Relaxed structures from a DFT study of NH3 adsorbed on Ir(111)

They can include metastable forms and reference structures, such as a clean host or a free molecule. Learned potentials proposed many of the starting structures, and made any amorphous part.

A slab (H3Ir96N), relaxed in rev-vdW-DF2 with the first 64 atoms held:
100
Lattice="10.9144 0 0 -5.4572 9.4522 0 0 0 27.5" pbc="T T F"
Ir 1.364 0.788 6
Ir 4.093 0.788 6
Ir 6.822 0.788 6
Ir 9.55 0.788 6
Ir 0 3.151 6
Ir 2.729 3.151 6
Ir 5.457 3.151 6
Ir 8.186 3.151 6
Ir -1.364 5.514 6
Ir 1.364 5.514 6
Ir 4.093 5.514 6
Ir 6.822 5.514 6
Ir -2.729 7.877 6
Ir 0 7.877 6
Ir 2.729 7.877 6
Ir 5.457 7.877 6
Ir 0 0 8.228
Ir 2.729 0 8.228
Ir 5.457 0 8.228
Ir 8.186 0 8.228
Ir -1.364 2.363 8.228
Ir 1.364 2.363 8.228
Ir 4.093 2.363 8.228
Ir 6.822 2.363 8.228
Ir -2.729 4.726 8.228
Ir 0 4.726 8.228
Ir 2.729 4.726 8.228
Ir 5.457 4.726 8.228
Ir -4.093 7.089 8.228
Ir -1.364 7.089 8.228
Ir 1.364 7.089 8.228
Ir 4.093 7.089 8.228
Ir 0 1.575 10.456
Ir 2.729 1.575 10.456
Ir 5.457 1.575 10.456
Ir 8.186 1.575 10.456
Ir -1.364 3.938 10.456
Ir 1.364 3.938 10.456
Ir 4.093 3.938 10.456
Ir 6.822 3.938 10.456
Ir -2.729 6.301 10.456
Ir 0 6.301 10.456
Ir 2.729 6.301 10.456
Ir 5.457 6.301 10.456
Ir -4.093 8.665 10.456
Ir -1.364 8.665 10.456
Ir 1.364 8.665 10.456
Ir 4.093 8.665 10.456
Ir 1.364 0.788 12.684
Ir 4.093 0.788 12.684
Ir 6.822 0.788 12.684
Ir 9.55 0.788 12.684
Ir 0 3.151 12.684
Ir 2.729 3.151 12.684
Ir 5.457 3.151 12.684
Ir 8.186 3.151 12.684
Ir -1.364 5.514 12.684
Ir 1.364 5.514 12.684
Ir 4.093 5.514 12.684
Ir 6.822 5.514 12.684
Ir -2.729 7.877 12.684
Ir 0 7.877 12.684
Ir 2.729 7.877 12.684
Ir 5.457 7.877 12.684
Ir 0 0 14.9
Ir 5.466 -0.001 14.9
Ir 8.191 0.008 14.925
Ir 1.367 2.361 14.899
Ir 4.099 2.361 14.899
Ir 6.835 2.355 14.926
Ir 9.546 2.354 14.925
Ir -2.724 4.718 14.899
Ir 0.004 4.72 14.897
Ir 2.733 4.724 14.902
Ir 5.462 4.721 14.9
Ir -4.088 7.087 14.901
Ir -1.36 7.087 14.901
Ir 1.372 7.089 14.898
Ir 4.096 7.088 14.898
Ir -2.725 9.449 14.901
Ir 0.036 1.566 17.081
Ir 2.741 1.568 17.083
Ir 5.445 1.564 17.081
Ir 1.377 3.932 17.083
Ir 4.103 3.932 17.084
Ir -1.345 3.952 17.079
Ir 6.826 3.953 17.082
Ir -2.715 6.295 17.083
Ir 0.013 6.294 17.084
Ir 2.741 6.294 17.083
Ir 5.47 6.294 17.083
Ir 1.363 8.642 17.08
Ir 4.12 8.637 17.08
Ir -4.081 8.657 17.085
Ir -1.353 8.656 17.083
Ir 8.198 1.568 17.171
N 8.198 1.564 19.32
H 8.486 0.642 19.665
H 7.257 1.775 19.667
H 8.852 2.274 19.666
